Relaxed crystal structures

YAlO (P4/nmm), relaxed in r2SCAN:
{"group": "P4/nmm", "origin": 2, "cell": {"a": 3.905, "c": 7.678}, "sites": [["Y", "2c", 0.25, 0.25, 0.1397], ["Al", "2b", 0.75, 0.25, 0.5], ["O", "2a", 0.75, 0.25, 0]]}

LiSrO (P4/nmm), relaxed in r2SCAN:
{"group": "P4/nmm", "origin": 2, "cell": {"a": 3.669, "c": 8.133}, "sites": [["Sr", "2c", 0.25, 0.25, 0.8432], ["Li", "2c", 0.25, 0.25, 0.3867], ["O", "2c", 0.25, 0.25, 0.1511]]}

LiCaO (P4/nmm), relaxed in r2SCAN:
{"group": "P4/nmm", "origin": 2, "cell": {"a": 3.406, "c": 7.98}, "sites": [["Ca", "2c", 0.25, 0.25, 0.8516], ["Li", "2c", 0.25, 0.25, 0.3881], ["O", "2c", 0.25, 0.25, 0.145]]}

LiCaO (P42/mmc), relaxed in r2SCAN:
{"group": "P4_2/mmc", "cell": {"a": 3.785, "c": 6.412}, "sites": [["Ca", "2e", 0, 0, 0.25], ["Li", "2b", 0.5, 0.5, 0], ["O", "2c", 0, 0.5, 0]]}

LiCaO (P4/mmm), relaxed in r2SCAN:
{"group": "P4/mmm", "cell": {"a": 3.355, "c": 4.196}, "sites": [["Ca", "1a", 0, 0, 0], ["O", "1c", 0.5, 0.5, 0], ["Li", "1d", 0.5, 0.5, 0.5]]}

LaZnO (R-3m), relaxed in r2SCAN:
{"group": "R-3m", "cell": {"a": 4.033, "c": 25.956}, "sites": [["La", "6c", 0, 0, 0.1072], ["Zn", "6c", 0, 0, 0.3453], ["O", "6c", 0, 0, 0.2008]]}

LiSrO (P4/nmm), relaxed in r2SCAN:
{"group": "P4/nmm", "origin": 2, "cell": {"a": 3.66, "c": 16.292}, "sites": [["O", "2c", 0.25, 0.25, 0.2348], ["Sr", "2c", 0.25, 0.25, 0.079], ["O", "2c", 0.25, 0.25, 0.9201], ["Sr", "2c", 0.25, 0.25, 0.7637], ["Li", "2c", 0.25, 0.25, 0.3529], ["Li", "2c", 0.25, 0.25, 0.537]]}

LiBaO (P4/nmm), relaxed in r2SCAN:
{"group": "P4/nmm", "origin": 2, "cell": {"a": 3.92, "c": 16.87}, "sites": [["O", "2c", 0.25, 0.25, 0.2437], ["Ba", "2c", 0.25, 0.25, 0.0818], ["O", "2c", 0.25, 0.25, 0.9157], ["Ba", "2c", 0.25, 0.25, 0.7561], ["Li", "2c", 0.25, 0.25, 0.3552], ["Li", "2c", 0.25, 0.25, 0.5316]]}

LiSrO (P4/nmm), relaxed in PBEsol:
{"group": "P4/nmm", "origin": 2, "cell": {"a": 3.63, "c": 16.186}, "sites": [["O", "2c", 0.25, 0.25, 0.2347], ["Sr", "2c", 0.25, 0.25, 0.079], ["O", "2c", 0.25, 0.25, 0.92], ["Sr", "2c", 0.25, 0.25, 0.7641], ["Li", "2c", 0.25, 0.25, 0.3534], ["Li", "2c", 0.25, 0.25, 0.5381]]}

LiMgO (P-3m1), relaxed in r2SCAN:
{"group": "P-3m1", "cell": {"a": 3.454, "c": 8.185}, "sites": [["Mg", "2d", "1/3", "2/3", 0.874], ["O", "2d", "1/3", "2/3", 0.1321], ["Li", "2d", "1/3", "2/3", 0.3759]]}
